Relaxed structures: P-3m1 MgBr2(0001) on Fm-3m Li2O(111)

3 cells of MgBr2(0001) on 4 of Li2O(111), with [01-10] along [10-1]; the film is strained by −2.5% and −2.5% in the plane and +2.1% along its normal. The learned potential PET-MAD placed the film on the substrate, for up to three pairs of terminations. DFT then relaxed up to 6 Å on each side of the interface, with the rest of the substrate held and the rest of the film rigid, and the same atoms of each slab alone.

The interface (18 Br, 56 Li, 9 Mg and 28 O atoms), relaxed in r2SCAN+rVV10:
111
Lattice="6.4555 0 0 -3.2277 5.5906 0 0 0 50.4" pbc="T T F"
Li 0.002 1.861 7.417
Li 3.23 1.861 7.417
Li -1.612 4.657 7.417
Li 1.616 4.657 7.417
O -1.611 2.794 8.044
O 1.616 2.794 8.044
O -3.225 5.589 8.044
O 0.003 5.589 8.044
Li 1.618 0.932 8.703
Li 4.846 0.932 8.703
Li 0.004 3.727 8.703
Li 3.232 3.727 8.703
Li 1.614 2.793 10.015
Li 4.842 2.793 10.015
Li 0 5.588 10.015
Li 3.228 5.588 10.015
O 1.619 0.931 10.672
O 4.846 0.931 10.672
O 0.005 3.726 10.672
O 3.232 3.726 10.672
Li 0.001 1.862 11.319
Li 3.229 1.862 11.319
Li -1.613 4.657 11.319
Li 1.615 4.657 11.319
Li 1.614 0.932 12.624
Li 4.842 0.932 12.624
Li 0 3.727 12.624
Li 3.228 3.727 12.624
O 0 1.864 13.283
O 3.228 1.864 13.283
O -1.614 4.659 13.283
O 1.614 4.659 13.283
Li 0 0 13.942
Li 3.228 0 13.942
Li -1.614 2.795 13.942
Li 1.614 2.795 13.942
Li 0 1.864 15.259
Li 3.228 1.864 15.259
Li -1.614 4.659 15.259
Li 1.614 4.659 15.259
O 0 0 15.918
O 3.228 0 15.918
O -1.614 2.795 15.918
O 1.614 2.795 15.918
Li 1.614 0.932 16.577
Li 4.842 0.932 16.577
Li 0 3.727 16.577
Li 3.228 3.727 16.577
Li 0 0 17.895
Li 3.228 0 17.895
Li -1.614 2.795 17.895
Li 1.614 2.795 17.895
O 1.614 0.932 18.554
O 4.842 0.932 18.554
O 0 3.727 18.554
O 3.228 3.727 18.554
Li 0 1.864 19.213
Li 3.228 1.864 19.213
Li -1.614 4.659 19.213
Li 1.614 4.659 19.213
Li 1.614 0.932 20.524
Li 4.841 0.932 20.524
Li 0 3.728 20.525
Li 3.227 3.728 20.525
O 0 1.863 21.18
O 3.227 1.863 21.18
O -1.614 4.66 21.18
O 1.613 4.659 21.182
Li 0 0.001 21.838
Li 3.227 0.001 21.839
Li 1.613 2.795 21.838
Li 4.841 2.795 21.836
Li -0.001 1.865 23.157
Li 3.228 1.865 23.157
Li -1.615 4.658 23.156
Li 1.613 4.659 23.157
O 3.227 0 23.821
O 6.454 0 23.821
O 1.613 2.797 23.821
O 4.841 2.796 23.806
Li 1.613 0.932 24.441
Li 4.84 0.93 24.439
Li 0 3.728 24.439
Li 3.226 3.729 24.44
Br 1.618 0.931 27.289
Br -1.609 2.795 27.278
Br 1.618 4.659 27.266
Mg 5.915 0.931 28.816
Mg 2.696 2.801 28.816
Mg -0.53 4.654 28.816
Br 3.767 0.93 30.347
Br 0.545 2.793 30.347
Br -2.685 4.662 30.347
Br 1.628 0.933 33.626
Br -1.6 2.796 33.626
Br 1.628 4.66 33.626
Mg -0.523 0.933 35.158
Mg 2.704 2.797 35.158
Mg -0.523 4.66 35.158
Br 3.78 0.933 36.69
Br 0.553 2.796 36.69
Br -2.675 4.66 36.69
Br 1.625 0.929 39.996
Br -1.602 2.792 39.996
Br 1.625 4.656 39.996
Mg -0.528 0.929 41.527
Mg 2.699 2.793 41.527
Mg -0.528 4.657 41.527
Br 3.777 0.929 43.067
Br 0.55 2.793 43.067
Br -2.678 4.656 43.067

The strained slab of P-3m1 MgBr2(0001) alone (18 Br and 9 Mg atoms), relaxed in r2SCAN+rVV10:
27
Lattice="6.4555 0 0 -3.2277 5.5906 0 0 0 30.24" pbc="T T F"
Br 1.639 0.933 7.216
Br -1.588 2.796 7.216
Br 1.639 4.66 7.216
Mg -0.513 0.935 8.754
Mg 2.714 2.799 8.754
Mg -0.514 4.662 8.754
Br 3.792 0.933 10.285
Br 0.564 2.797 10.285
Br -2.664 4.66 10.285
Br 1.638 0.934 13.583
Br -1.59 2.798 13.583
Br 1.638 4.661 13.583
Mg -0.513 0.935 15.115
Mg 2.714 2.799 15.115
Mg -0.513 4.662 15.115
Br 3.79 0.934 16.647
Br 0.563 2.798 16.647
Br -2.665 4.661 16.647
Br 1.635 0.93 19.952
Br -1.592 2.794 19.952
Br 1.635 4.657 19.952
Mg -0.518 0.931 21.484
Mg 2.709 2.795 21.484
Mg -0.518 4.658 21.484
Br 3.787 0.931 23.024
Br 0.56 2.794 23.024
Br -2.668 4.658 23.024
